Relaxed structures: amorphous SiO2/HfO2 with an oxide layer of 75% Mg and 25% Sm

Each slab has the added oxide between SiO2 below and HfO2 above. Learned potentials melted, quenched and relaxed it. DFT then relaxed only its middle, for up to 12 steps.

A slab (Hf24Mg6O105Si24Sm2), relaxed in r2SCAN:
161
Lattice="10.5 0 0 0 10.5 0 0 0 28" pbc="T T F"
O 8.869 8.301 5.128
O 10.175 5.834 5.25
O 0.759 0.532 5.386
O 0.396 3.266 5.431
O 6.502 7.397 5.376
O 6.655 10.052 5.379
O 6.299 2.237 5.515
O 8.28 4 5.53
O 0.887 8.255 5.69
Si 10.03 7.358 5.816
Si 7.415 8.677 5.773
Si 9.808 4.388 5.924
O 5.803 4.938 5.928
Si 6.811 3.659 6.121
Si 0.844 1.93 6.236
Si 6.358 0.833 6.36
Si 0.954 9.727 6.372
Si 6.037 6.415 6.571
O 2.39 1.992 6.799
O 2.43 9.941 7.04
O 4.859 0.7 7.076
O 4.779 7.23 7.213
O 7.738 0.859 7.258
O 10.222 1.77 7.436
O 9.678 7.114 7.38
O 7.6 8.695 7.415
O 10.159 9.803 7.394
Si 3.263 0.778 7.51
O 9.866 4.404 7.539
O 6.827 3.411 7.718
O 7.197 6.24 7.73
Si 9.21 0.554 7.905
Si 8.287 7.394 8.148
O 2.878 5.903 8.28
O 4.265 3.652 8.537
Si 3.914 7.117 8.556
O 2.961 8.404 8.8
O 1.558 3.764 8.859
Si 5.861 3.646 8.984
Si 10.447 3.988 9.001
O 3.198 0.945 9.112
Si 2.961 4.492 9.088
O 8.961 0.058 9.447
O 8.543 7.853 9.655
O 0.486 8.914 9.738
O 6.304 5.004 9.843
O 9.978 2.655 9.876
O 10.039 5.208 10.007
O 4.545 6.929 10.056
Si 1.998 8.563 10.096
Si 9.447 9.143 10.146
O 6.376 2.702 10.246
Si 2.928 0.78 10.703
O 3.197 4.804 10.692
O 2.032 7.163 10.889
O 2.614 9.723 11.039
O 1.611 1.627 11.119
Si 6.748 4.082 11.118
Si 3.428 6.372 11.146
Si 0.162 2.295 11.339
O 4.246 1.193 11.514
Si 9.831 4.971 11.626
O 8.279 4.232 11.718
O 9.201 9.206 11.715
O 0.335 3.75 12.058
O 9.704 1.409 12.332
O 5.913 4.263 12.474
O 10.103 6.231 12.522
O 3.769 6.567 12.681
Sm 7.423 10.195 12.805
Si 4.808 1.155 13.072
O 6.385 1.694 13.13
Mg 9.314 7.834 13.118
O 7.405 8.152 13.536
O 4.954 10.063 13.489
O 3.918 2.222 13.861
Hf 7.337 3.562 13.936
Si 9.864 1.348 14.028
Sm 4.157 4.676 13.976
Mg 4.09 8.145 14.01
O 8.082 5.307 14.288
O 9.039 10.463 14.427
O 0.863 1.339 14.474
O 8.915 2.56 14.556
O 5.243 6.668 14.793
Hf 7.142 6.874 15.026
Mg 2.48 2.033 15.102
Mg 0.802 6.82 15.147
O 9.669 7.863 15.104
O 2.265 8.211 15.053
O 5.894 3.881 15.278
O 2.464 4.033 15.329
Hf 9.078 9.377 16.326
O 3.247 0.75 16.492
O 7.285 8.243 16.573
Hf 2.351 9.395 16.652
O 7.558 0.239 16.83
O 0.678 5.696 16.79
O 7.428 5.709 16.897
O 0.377 10.234 16.903
O 3.945 5.801 17.022
O 4.202 8.762 17.062
Hf 5.677 4.522 17.218
Hf 2.354 4.44 17.264
Mg 5.956 9.567 17.361
Mg 8.769 4.267 17.528
O 4.17 3.302 17.737
O 9.443 2.484 17.846
O 7.019 3.271 17.924
O 1.771 2.647 17.998
O 9.378 8.053 18.033
O 2.022 8.014 18.132
Hf 3.726 1.466 18.333
Hf 0.377 1.204 18.392
Hf 7.639 1.454 18.383
Hf 7.53 7.065 18.43
Hf 0.424 6.795 18.489
Hf 4.083 7.22 18.452
O 5.603 0.623 18.701
O 5.892 8.171 18.8
O 2.211 0.216 18.924
O 9.19 5.59 18.938
O 5.717 5.676 18.927
O 9.175 0.226 19.011
O 2.134 5.562 18.993
O 0.431 1.516 20.566
O 3.935 1.511 20.565
O 7.439 1.515 20.569
O 0.435 6.767 20.578
O 3.937 6.762 20.574
O 7.442 6.764 20.573
O 0.438 4.239 20.773
O 3.934 4.235 20.763
O 7.44 4.238 20.768
O 0.439 9.486 20.765
O 3.94 9.484 20.759
O 7.443 9.487 20.763
Hf 2.189 0.101 21.045
Hf 5.691 0.102 21.048
Hf 9.19 0.106 21.051
Hf 2.188 5.353 21.061
Hf 5.687 5.353 21.054
Hf 9.189 5.356 21.062
Hf 0.436 2.764 22.155
Hf 3.935 2.764 22.151
Hf 7.437 2.767 22.155
Hf 0.44 8.02 22.16
Hf 3.941 8.018 22.155
Hf 7.442 8.018 22.156
O 2.185 1.471 22.516
O 5.686 1.471 22.521
O 9.187 1.473 22.526
O 2.189 6.725 22.531
O 5.692 6.722 22.526
O 9.188 6.726 22.535
O 2.189 3.913 22.588
O 5.684 3.913 22.578
O 9.186 3.915 22.587
O 2.192 9.167 22.579
O 5.69 9.165 22.577
O 9.19 9.169 22.583

A slab (Hf24Mg6O105Si24Sm2), relaxed in r2SCAN:
161
Lattice="10.5 0 0 0 10.5 0 0 0 28" pbc="T T F"
O 4.819 0.511 5.163
O 2.461 5.691 5.326
O 5.513 8.206 5.315
O 1.726 8.403 5.43
O 7.354 10.024 5.431
O 10.147 10.12 5.403
O 2.208 0.648 5.491
O 3.628 3.132 5.517
O 5.112 5.533 5.503
O 7.657 6.452 5.468
O 10.402 6.494 5.697
Si 3.611 1.467 5.839
Si 5.764 9.775 5.758
Si 3.704 4.766 5.929
Si 6.106 6.777 5.907
Si 1.202 9.896 5.909
Si 1.471 6.856 5.964
Si 8.765 9.824 6.247
Si 8.962 6.721 6.439
O 8.879 8.307 6.843
O 8.666 0.412 7.437
O 3.866 1.414 7.44
O 5.441 9.821 7.365
O 3.632 4.993 7.55
O 6.324 6.992 7.512
O 1.096 9.805 7.514
O 8.414 3.063 7.585
O 1.766 6.825 7.573
O 8.94 5.704 7.718
Si 7.987 1.631 8.234
Si 5.03 0.634 8.257
O 6.371 1.542 8.307
Si 3.048 6.274 8.395
Si 8.961 4.293 8.515
O 4.09 7.516 8.593
O 0.04 3.918 8.876
Si 5.672 7.359 8.912
O 1.044 1.454 9.113
Si 1.03 10.323 9.056
O 4.621 0.05 9.672
O 8.602 1.568 9.73
O 6.384 8.58 9.659
Si 0.9 2.914 9.803
O 10.23 9.7 9.772
O 8.03 4.299 9.873
O 2.567 5.977 9.887
O 5.81 6.071 9.896
O 2.239 9.791 10.044
O 2.274 3.599 10.175
O 5.675 3.033 10.7
Si 3.533 10.436 10.86
Si 7.072 3.789 11.101
Si 9.094 1.8 11.232
O 10.492 2.721 11.224
Si 2.764 4.868 11.197
O 8.436 8.522 11.229
Si 6.841 8.81 11.223
O 3.421 1.472 11.285
Si 9.754 9.425 11.322
Si 5.613 6.179 11.516
Si 4.522 2.556 11.778
O 4.032 6.016 11.77
O 6.499 10.233 11.783
Sm 2.183 7.659 11.856
O 9.406 0.419 11.972
O 7.994 2.734 11.993
O 1.472 5.441 12.011
O 6.642 5.024 12.065
O 6.093 7.608 12.059
O 3.536 3.76 12.22
O 0.352 8.746 12.23
O 3.619 9.523 12.197
Mg 0.403 4.106 12.856
O 5.18 2.111 13.157
Mg 6.301 0.571 13.434
O 2.823 7.63 14.053
O 9.485 4.306 14.158
O 8.288 7.691 14.294
O 1.53 3.84 14.352
O 2.342 0.779 14.616
Sm 3.512 2.947 14.648
Hf 3.419 9.696 14.565
O 7.716 0.807 14.751
O 4.098 5.141 14.832
Mg 8.358 2.714 14.853
Hf 8.335 5.881 14.869
Mg 8.777 9.455 14.947
O 6.994 4.285 15.022
O 5.176 10.482 14.966
Si 3.566 6.605 15.136
O 4.81 7.567 15.63
Hf 0.482 4.072 15.994
O 10.017 2.355 16.072
O 9.896 5.931 16.182
Mg 0.946 0.77 16.32
O 10.273 9.562 16.256
O 2.404 6.422 16.357
O 2.579 9.332 16.403
Hf 6.486 0.726 16.522
O 2.119 2.824 16.636
O 7.624 9.418 16.588
O 7.292 6.17 16.719
O 4.993 2.337 16.757
O 7.565 2.499 16.767
Mg 0.993 7.987 16.809
Hf 6.346 4.14 16.907
Hf 6.197 7.991 17.107
O 5.308 9.899 17.553
O 4.616 4.619 17.818
O 10.012 4.218 18.036
Hf 3.407 2.756 18.105
Hf 8.931 6.04 18.145
Hf 9.089 9.557 18.104
O 10.231 0.775 18.236
Hf 9.073 2.39 18.168
Hf 3.296 6.092 18.218
O 10.027 7.73 18.187
Hf 3.492 9.445 18.192
O 4.699 7.572 18.338
O 7.61 0.737 18.537
O 2.724 0.833 18.526
O 7.476 4.356 18.609
O 2.181 7.855 18.64
O 2.264 4.376 18.703
O 7.532 7.814 18.674
O 3.483 2.56 20.276
O 8.736 2.561 20.294
O 3.479 6.059 20.276
O 8.731 6.064 20.293
O 3.485 9.573 20.277
O 8.74 9.57 20.294
O 0.954 2.561 20.48
O 6.21 2.563 20.486
O 0.951 6.06 20.477
O 6.205 6.065 20.48
O 0.956 9.562 20.482
O 6.211 9.566 20.485
Hf 2.071 0.813 20.762
Hf 7.325 0.814 20.779
Hf 2.067 4.311 20.76
Hf 7.321 4.313 20.776
Hf 2.066 7.811 20.759
Hf 7.32 7.814 20.777
Hf 4.73 2.562 21.867
Hf 9.988 2.558 21.877
Hf 4.729 6.062 21.864
Hf 9.985 6.059 21.876
Hf 4.733 9.566 21.865
Hf 9.99 9.561 21.877
O 3.44 0.817 22.238
O 3.436 4.314 22.233
O 3.437 7.815 22.228
O 0.637 0.81 22.297
O 5.88 0.813 22.299
O 8.694 0.813 22.256
O 0.633 4.31 22.295
O 5.876 4.315 22.294
O 8.69 4.312 22.25
O 0.633 7.807 22.292
O 5.875 7.813 22.296
O 8.691 7.813 22.25

A slab (Hf24Mg6O105Si24Sm2), relaxed in r2SCAN:
161
Lattice="10.5 0 0 0 10.5 0 0 0 28" pbc="T T F"
O 3.032 5.545 5.181
O 1.016 7.548 5.216
O 3.666 2.724 5.258
O 10.329 9.98 5.406
O 8.821 7.913 5.482
O 4.324 0.111 5.642
O 6.169 8.656 5.606
O 1.853 0.997 5.789
O 6.963 6.157 5.846
O 3.54 8.05 5.844
O 9.912 2.078 5.902
Si 3.625 4.202 5.947
Si 2.386 6.914 5.863
Si 10.304 8.427 5.884
Si 3.38 1.358 6.109
Si 7.364 7.682 6.15
Si 0.332 0.782 6.225
Si 4.714 9.126 6.187
O 7.902 3.769 6.334
O 5.187 4.408 6.315
O 10.488 4.592 6.626
Si 6.7 4.818 6.692
Si 9.413 3.357 6.77
O 2.556 3.998 7.171
O 1.871 6.428 7.347
O 10.494 8.426 7.515
Si 1.29 4.928 7.583
O 3.558 1.579 7.716
O 7.48 7.823 7.749
O 0.295 0.471 7.828
O 4.841 9.188 7.788
O 9.469 2.91 8.331
O 6.757 5.049 8.303
Si 10.331 9.633 8.604
O 4.723 3.605 8.931
Si 4.104 2.092 9.149
O 0.946 4.537 9.098
Si 7.733 8.396 9.233
O 8.86 9.584 9.201
Si 5.099 9.749 9.287
O 5.161 0.857 9.474
Si 5.609 4.854 9.526
Si 10.169 3.677 9.584
O 4.78 6.271 9.651
O 6.49 9.172 9.83
O 0.86 9.365 9.825
O 2.958 2.034 10.248
O 8.074 7.178 10.222
O 4.006 8.94 10.151
O 9.225 4.845 10.277
O 2.343 7.082 10.313
Si 3.951 7.334 10.592
O 10.323 2.573 10.717
Si 1.25 8.107 10.886
O 6.124 4.505 11.05
Sm 1.364 0.914 11.098
Si 9.106 6.307 11.101
O 10.435 7.232 11.169
Mg 8.734 3.624 11.858
O 1.826 9.109 12.031
O 4.268 7.301 12.147
O 7.143 2.635 12.466
O 8.663 5.742 12.521
Si 6.033 3.803 12.599
O 4.471 3.33 12.867
O 1.287 1.223 13.223
O 9.716 3.008 13.31
Hf 3.155 8.467 13.47
O 1.779 3.717 13.687
O 1.963 7.005 13.813
Si 0.623 2.546 13.858
O 6.527 4.643 13.912
O 5.095 9.476 13.899
Si 3.392 3.406 14.093
O 8.63 10.239 14.219
O 6.586 7.115 14.361
Sm 8.144 1.851 14.529
Hf 8.331 5.973 14.668
O 3.545 4.811 14.878
O 10.165 5.238 14.928
Si 5.766 8.389 14.894
O 3.368 2.073 15.01
O 2.732 9.63 15.009
Hf 1.546 5.65 15.129
Mg 4.797 0.642 15.159
Mg 5.289 5.661 15.19
O 9.107 7.773 15.325
O 0.334 2.1 15.396
Si 8.401 9.244 15.431
O 6.166 2.026 15.505
Mg 1.818 0.756 15.574
O 4.46 7.597 15.583
O 6.818 9.175 15.84
O 7.785 5.371 16.522
O 8.56 2.857 16.622
O 1.554 7.05 16.631
O 9.053 9.811 16.813
O 4.581 10.076 16.835
O 1.533 4.435 16.922
O 5.084 4.686 16.965
Hf 3.13 8.65 16.973
O 1.351 9.686 17.026
Mg 10.402 8.263 17.096
Hf 6.516 3.087 17.205
Hf 10.439 2.972 17.329
Mg 3.255 3.313 17.396
O 1.833 1.868 17.516
O 4.733 2.202 17.952
O 7.026 1.414 18.261
O 10.05 6.756 18.323
O 3.38 7.05 18.34
Hf 1.425 5.776 18.465
Hf 8.231 5.801 18.48
Hf 8.467 0.083 18.599
Hf 5.177 0.375 18.559
O 10.029 1.481 18.577
Hf 4.941 5.798 18.631
O 6.62 6.876 18.584
Hf 1.291 0.321 18.656
O 10.298 4.296 18.908
O 6.814 4.271 19
O 3.164 4.499 19.046
O 3.197 9.821 18.955
O 10.236 9.487 19.107
O 6.741 9.586 19.08
O 1.467 0.267 20.688
O 4.974 0.269 20.683
O 8.477 0.264 20.692
O 1.464 5.515 20.688
O 4.973 5.514 20.684
O 8.469 5.514 20.688
O 1.468 2.99 20.877
O 4.971 2.993 20.877
O 8.468 2.986 20.877
O 1.472 8.242 20.88
O 4.976 8.244 20.868
O 8.478 8.239 20.879
Hf 3.218 4.111 21.17
Hf 6.722 4.111 21.171
Hf 10.217 4.109 21.17
Hf 3.225 9.362 21.166
Hf 6.728 9.362 21.166
Hf 10.225 9.362 21.177
Hf 1.47 1.526 22.269
Hf 4.972 1.527 22.267
Hf 8.47 1.525 22.273
Hf 1.469 6.776 22.269
Hf 4.972 6.779 22.261
Hf 8.471 6.774 22.27
O 3.226 0.238 22.634
O 6.722 0.238 22.636
O 10.225 0.237 22.649
O 3.22 5.49 22.634
O 6.722 5.489 22.64
O 10.219 5.485 22.64
O 3.219 2.679 22.697
O 6.72 2.679 22.701
O 10.218 2.678 22.698
O 3.225 7.929 22.691
O 6.72 7.93 22.692
O 10.222 7.927 22.705

A slab (Hf24Mg6O105Si24Sm2), relaxed in r2SCAN:
161
Lattice="10.5 0 0 0 10.5 0 0 0 28" pbc="T T F"
O 9.397 2.346 5.022
O 8.346 4.826 5.029
O 0.727 4.237 5.056
Si 9.644 3.925 5.424
O 1.41 1.772 5.492
O 10.32 10.194 5.513
O 6.551 6.678 5.636
O 3.377 3.662 5.699
Si 10.37 1.303 5.808
Si 1.814 3.294 5.902
O 2.364 9.515 6.017
Si 7.235 5.285 6.146
O 4.699 8.564 6.241
O 6.019 4.172 6.291
Si 0.819 9.331 6.468
O 4.219 6.012 6.56
Si 5.361 7.169 6.628
Si 4.443 4.417 6.683
O 0.429 7.787 6.796
O 9.6 4.135 7.011
Si 3.451 9.07 7.145
O 9.992 1.498 7.39
O 1.483 3.366 7.5
O 7.773 5.666 7.655
O 2.749 7.837 7.983
O 0.869 9.965 7.968
Si 0.24 4.218 8.129
Si 1.226 7.245 8.145
O 4.053 10.207 8.148
O 4.112 3.984 8.208
O 0.948 5.666 8.241
O 5.928 7.349 8.155
Si 10.428 0.563 8.643
Si 7.19 6.551 8.855
O 9.193 10.183 9.245
O 8.324 7.605 9.303
Si 4.659 0.467 9.401
O 6.303 0.63 9.377
O 0.547 7.93 9.427
O 10.146 3.742 9.538
O 4.035 1.89 9.721
Si 3.676 3.478 9.687
O 0.579 1.363 9.892
O 2.122 3.53 10.05
O 6.877 5.554 10.105
Si 8.859 8.874 10.122
Si 0.704 2.895 10.462
O 4.353 4.401 10.845
O 4.792 9.978 10.781
Si 6.403 10.444 10.856
Si 0.879 7.847 11.037
O 7.544 9.34 11.015
O 7.473 3.153 11.404
O 1.012 6.329 11.388
O 9.85 8.608 11.42
Si 7.233 4.75 11.475
O 2.023 8.837 11.465
O 0.401 3.163 12.009
O 6.486 0.863 12.153
O 8.567 5.384 12.154
O 2.461 0.988 12.438
Mg 0.077 5.111 12.387
Si 4.422 4.668 12.471
O 8.991 1.205 12.613
Si 7.589 2.013 12.598
O 6.059 5.042 12.614
Sm 3.494 9.46 12.917
Mg 8.851 9.73 12.945
Mg 0.522 1.449 13.106
O 4.043 3.243 13.146
O 3.636 5.84 13.234
O 7.547 8.316 13.541
Si 3.216 1.893 13.576
O 10.173 6.68 13.786
Hf 8.255 6.469 13.893
O 7.042 2.517 14.012
O 4.31 0.88 14.228
O 10.34 10.188 14.335
O 2.186 8.251 14.373
O 1.896 2.256 14.472
O 5.023 8.074 14.53
Hf 3.578 6.73 15.082
Mg 6.077 1.186 15.235
Mg 6.468 3.934 15.266
O 8.025 5.095 15.325
Hf 0.474 7.793 15.263
Hf 6.746 8.643 15.433
O 7.978 10.407 15.438
O 1.566 6.061 15.549
O 5.068 5.348 15.673
O 8.525 7.527 15.701
Si 9.582 0.031 15.783
Mg 1.614 1.649 16.214
O 5.589 10.088 16.345
O 10.112 1.412 16.54
O 6.181 2.521 16.631
O 3.345 8.553 16.727
O 10.247 9.33 16.668
O 3.193 0.709 16.998
O 6.488 7.418 17.143
Si 4.158 9.921 17.106
Hf 8.493 5.942 17.208
O 10.414 6.94 17.223
O 1.61 3.368 17.321
Hf 1.3 5.365 17.442
O 3.257 6.167 17.353
Hf 5.221 5.594 17.698
O 9.862 4.49 17.854
O 7.089 4.74 17.953
Hf 10.159 2.526 18.436
Sm 3.244 2.358 18.607
Hf 6.513 2.756 18.557
O 4.659 9.396 18.619
O 8.267 9.523 18.639
O 4.769 3.996 18.692
Hf 2.999 7.864 18.705
Hf 10.015 8.468 18.662
O 1.405 9.011 18.839
Hf 6.6 8.529 18.872
O 8.373 1.928 19.006
O 8.398 6.987 19.051
O 5.173 1.421 19.198
O 1.183 1.535 19.188
O 1.543 6.382 19.196
O 4.977 6.915 19.231
O 3.153 2.737 20.817
O 6.653 2.739 20.818
O 10.147 2.741 20.819
O 3.152 7.989 20.829
O 6.654 7.991 20.83
O 10.146 7.993 20.831
O 3.155 0.21 21.014
O 6.656 0.211 21.017
O 10.154 0.213 21.017
O 3.155 5.464 21.021
O 6.657 5.464 21.022
O 10.155 5.466 21.025
Hf 1.404 1.327 21.3
Hf 4.906 1.326 21.3
Hf 8.404 1.329 21.303
Hf 1.405 6.579 21.314
Hf 4.907 6.578 21.314
Hf 8.405 6.582 21.317
Hf 3.155 3.988 22.403
Hf 6.656 3.988 22.405
Hf 10.155 3.99 22.406
Hf 3.155 9.244 22.409
Hf 6.655 9.244 22.412
Hf 10.154 9.246 22.413
O 1.404 2.696 22.771
O 4.905 2.695 22.772
O 8.403 2.696 22.778
O 1.408 5.136 22.837
O 4.905 5.135 22.836
O 8.406 5.137 22.838
O 1.402 7.95 22.784
O 4.904 7.949 22.786
O 8.402 7.95 22.792
O 1.406 10.391 22.831
O 4.904 10.391 22.832
O 8.405 10.393 22.834

A slab (Hf24Mg6O105Si24Sm2), relaxed in r2SCAN:
161
Lattice="10.5 0 0 0 10.5 0 0 0 28" pbc="T T F"
O 9.19 0.723 5.046
O 6.332 1.3 5.025
O 3.861 0.31 5.189
O 1.359 10.039 5.272
O 3.289 8.157 5.452
O 3.444 5.372 5.605
Si 7.74 1.018 5.8
Si 2.856 9.693 5.835
Si 10.483 0.13 5.917
Si 4.929 1.329 5.879
O 4.402 2.863 5.959
Si 3.821 6.833 6.231
O 5.456 6.79 6.249
O 7.414 4.981 6.518
O 1.947 3.514 6.604
Si 3.469 4.04 6.555
O 8.003 7.577 6.615
O 7.447 10.14 6.582
O 0.426 1.409 6.787
O 7.867 2.301 6.786
O 9.841 3.925 6.753
O 9.927 9.384 6.791
Si 6.879 6.454 6.943
Si 0.567 2.962 7.179
Si 8.284 3.799 7.214
Si 8.409 9.022 7.22
O 5.157 0.792 7.413
O 3.045 9.826 7.465
O 3.082 6.84 7.71
O 3.98 4.497 8.06
O 5.314 8.679 8.233
Si 4.472 10.071 8.238
O 6.716 6.516 8.562
O 0.556 2.949 8.797
O 8.104 3.951 8.806
O 8.279 9.181 8.812
Si 3.367 5.748 8.898
Si 5.685 7.503 9.349
O 2.158 4.982 9.693
O 3.997 10.463 9.729
O 4.409 6.596 9.83
Si 1.624 3.432 9.955
O 2.925 2.425 10.061
Si 7.897 4.172 10.366
Si 8.034 8.8 10.361
O 6.454 8.327 10.53
Si 3.662 1.154 10.784
O 8.876 7.474 10.756
O 7.388 2.763 10.928
O 6.957 5.433 10.872
O 9.211 4.855 11.111
O 5.156 1.466 11.339
O 8.447 10.059 11.278
O 0.886 3.319 11.407
Si 8.297 6.178 11.539
O 2.717 0.586 11.972
Si 6.413 2.163 12.059
O 1.281 5.717 12.318
Mg 2.794 9.255 12.618
O 3.332 7.369 12.694
Si 8.707 0.1 12.808
Si 0.914 4.22 12.775
O 7.445 1.219 12.996
O 5.841 3.169 13.142
O 8.041 6.535 13.061
O 10.198 0.629 13.181
Si 1.86 6.939 13.215
O 1.028 8.339 13.213
Mg 1.494 1.416 13.346
O 2.008 3.36 13.669
O 10.124 4.265 13.736
O 8.475 9.436 13.886
O 5.245 5.72 14.306
Sm 4.129 3.883 14.415
Mg 4.401 7.549 14.412
O 3.627 9.396 14.375
Mg 10.38 9.239 14.568
Hf 7.07 6.183 14.728
O 1.991 6.294 14.707
Mg 6.952 2.357 14.758
O 7.778 4.191 14.816
Si 9.35 4.489 15.14
O 2.216 0.948 15.239
O 6.234 7.984 15.255
O 5.11 2.196 15.481
O 9.263 6.074 15.631
Mg 7.533 9.64 15.562
Si 2.85 9.985 15.649
O 7.718 1.054 16.075
O 1.542 9.006 16.056
O 9.84 3.313 16.16
O 3.841 7.101 16.407
O 9.453 9.057 16.406
Hf 1.86 6.924 16.613
Sm 1.631 2.752 16.835
O 3.876 9.789 16.936
O 3.775 4.03 16.998
O 0.958 5.077 17.012
O 7.032 6.184 16.977
O 6.999 3.326 17.269
O 0.226 1.1 17.378
Hf 8.8 2.051 17.421
Hf 5.103 2.366 17.413
Hf 8.775 7.335 17.356
Hf 5.466 7.573 17.382
O 7.116 8.829 17.374
O 0.272 7.435 17.879
O 3.251 1.615 18.011
Hf 0.001 9.734 18.119
O 5.675 0.76 18.522
O 2.379 6.389 18.638
O 8.808 0.459 18.7
Hf 7.16 4.698 18.672
O 8.95 5.751 18.686
O 5.363 6.004 18.713
Hf 3.667 10.371 18.844
Hf 3.684 4.885 18.86
Hf 0.49 5.472 18.911
O 1.85 9.53 19.027
Hf 7.134 9.996 18.966
O 8.726 3.254 19.13
O 8.863 8.535 19.149
O 5.244 8.754 19.143
O 5.335 3.509 19.206
O 1.827 3.814 19.159
O 0.133 1.649 20.773
O 3.629 1.65 20.775
O 7.132 1.649 20.774
O 0.133 6.9 20.778
O 3.63 6.899 20.779
O 7.129 6.901 20.778
O 0.13 4.171 20.966
O 3.631 4.172 20.971
O 7.131 4.172 20.969
O 0.13 9.421 20.969
O 3.634 9.424 20.968
O 7.13 9.421 20.972
Hf 1.88 3.053 21.259
Hf 5.38 3.054 21.259
Hf 8.88 3.053 21.259
Hf 1.881 8.304 21.262
Hf 5.379 8.302 21.265
Hf 8.88 8.303 21.263
Hf 0.131 0.388 22.355
Hf 3.632 0.388 22.356
Hf 7.131 0.387 22.357
Hf 0.131 5.637 22.357
Hf 3.63 5.637 22.36
Hf 7.131 5.637 22.358
O 1.879 1.677 22.731
O 5.381 1.672 22.726
O 8.88 1.673 22.727
O 1.88 6.928 22.734
O 5.378 6.923 22.734
O 8.881 6.924 22.732
O 1.878 4.486 22.785
O 5.382 4.482 22.788
O 8.881 4.484 22.786
O 1.882 9.738 22.785
O 5.38 9.731 22.793
O 8.881 9.734 22.789

A slab (Hf24Mg6O105Si24Sm2), relaxed in r2SCAN:
161
Lattice="10.5 0 0 0 10.5 0 0 0 28" pbc="T T F"
O 3.067 4.83 5.057
O 4.667 7.1 5.125
O 5.625 4.54 5.177
O 2.52 8.545 5.252
O 5.421 1.825 5.438
O 1.335 2.779 5.466
O 0.708 10.421 5.509
Si 4.436 5.567 5.571
O 0.04 7.7 5.587
O 4.965 9.688 5.57
O 9.241 5.176 5.697
O 7.597 3.036 5.936
Si 4.02 8.399 5.861
O 3.071 0.876 5.958
Si 5.995 3.208 6.042
Si 1.106 8.886 5.969
Si 1.522 1.25 6.072
Si 2.011 4.146 6.099
Si 4.64 0.647 6.203
Si 10.241 6.297 6.365
O 1.077 5.396 6.553
Si 8.636 4.002 6.667
O 4.352 5.691 7.192
O 9.753 3.099 7.408
O 2.792 3.655 7.452
O 3.855 8.33 7.491
O 1.115 1.322 7.617
O 5.402 3.393 7.566
O 1.316 8.785 7.596
O 5.012 0.699 7.787
O 7.817 4.798 7.823
O 9.558 6.74 7.784
Si 4.153 4.334 8.051
Si 10.461 2.067 8.425
Si 2.661 8.774 8.513
Si 8.626 5.834 8.753
O 9.435 1.036 9.111
Si 4.292 0.704 9.252
O 3.327 9.923 9.372
O 7.785 7.074 9.458
O 2.432 7.479 9.485
O 3.226 1.894 9.575
O 0.753 2.881 9.619
O 4.185 4.453 9.622
O 9.624 9.015 9.917
O 9.165 5.111 10.127
Si 10.009 0.042 10.309
O 1.12 0.358 10.281
O 7.088 9.489 10.35
Si 1.835 1.82 10.38
Si 8.211 8.342 10.385
O 5.295 0.757 10.501
O 6.523 4.834 10.817
Si 4.85 4.878 11.049
Si 2.651 7.012 11.022
O 4.153 6.346 11.248
Si 8.046 4.673 11.31
Mg 0.433 3.977 11.375
O 1.474 5.841 11.434
Si 6.132 10.203 11.457
O 8.773 3.25 11.588
O 9.483 0.452 11.748
O 1.773 2.449 11.838
O 8.35 7.953 11.949
O 2.299 8.176 12.021
O 4.58 3.881 12.246
O 5.244 9.21 12.3
O 6.847 0.716 12.529
O 8.196 5.523 12.702
Hf 8.578 1.797 12.942
Si 1.091 6.023 13.081
Mg 3.531 9.029 13.102
Si 8.751 7.024 13.191
O 0.356 4.577 13.305
O 10.362 7.077 13.384
Mg 1.55 1.78 13.639
Sm 5.132 2.161 13.586
O 2.469 6.14 13.887
O 2.854 0.347 14.014
O 7.247 2.876 13.97
O 10.135 2.059 14.141
O 7.864 7.306 14.513
O 2.178 3.151 14.883
Sm 6.906 4.921 14.9
Mg 6.044 8.126 14.931
O 4.322 8.999 14.921
O 4.954 3.755 15.092
Hf 3.283 4.826 15.196
Hf 0.091 3.845 15.344
Si 3.722 10.411 15.344
O 5.15 6.389 15.368
O 4.843 1.025 15.605
O 9.022 4.949 15.743
O 1.301 5.258 16.134
Mg 8.522 6.81 16.827
O 2.878 10.358 16.778
O 10.422 2.388 16.853
O 6.594 8.175 16.871
O 7.076 0.429 17.211
O 3.603 5.254 17.176
O 6.932 5.488 17.326
O 10.345 7.41 17.345
O 3.307 7.762 17.301
O 10.29 10.341 17.336
Hf 5.15 6.75 17.435
Hf 1.46 1.156 17.457
Mg 5.297 1.327 17.461
Hf 1.656 6.606 17.622
Hf 8.777 1.288 17.658
O 2.596 2.618 17.962
O 5.229 3.017 18.364
O 8.23 2.944 18.524
Hf 6.805 9.316 18.617
Hf 3.438 4.116 18.813
Hf 6.727 4.132 18.77
O 8.377 8.032 18.838
Hf 10.183 8.928 18.787
Hf 3.353 9.235 18.766
O 4.997 0.155 19.046
O 5.137 8.155 18.987
O 1.58 8.188 19.08
O 1.728 0.284 19.2
O 1.825 5.392 19.186
O 8.644 0.12 19.268
O 5.106 5.476 19.25
O 3.373 4.275 20.872
O 6.872 4.276 20.87
O 10.375 4.277 20.871
O 3.373 9.525 20.87
O 6.874 9.526 20.867
O 10.374 9.527 20.869
O 3.375 1.553 21.064
O 6.874 1.553 21.063
O 10.375 1.554 21.064
O 3.374 6.802 21.067
O 6.875 6.802 21.063
O 10.375 6.803 21.064
Hf 1.624 0.44 21.354
Hf 5.124 0.44 21.353
Hf 8.625 0.441 21.352
Hf 1.623 5.689 21.356
Hf 5.124 5.689 21.355
Hf 8.625 5.69 21.355
Hf 3.375 3.025 22.455
Hf 6.874 3.025 22.454
Hf 10.375 3.025 22.453
Hf 3.375 8.275 22.454
Hf 6.875 8.276 22.451
Hf 10.375 8.277 22.454
O 1.621 4.32 22.83
O 5.124 4.321 22.83
O 8.624 4.319 22.827
O 1.622 9.57 22.828
O 5.125 9.571 22.827
O 8.623 9.57 22.825
O 1.625 1.878 22.878
O 5.124 1.88 22.878
O 8.624 1.878 22.877
O 1.624 7.129 22.88
O 5.126 7.131 22.877
O 8.624 7.129 22.879
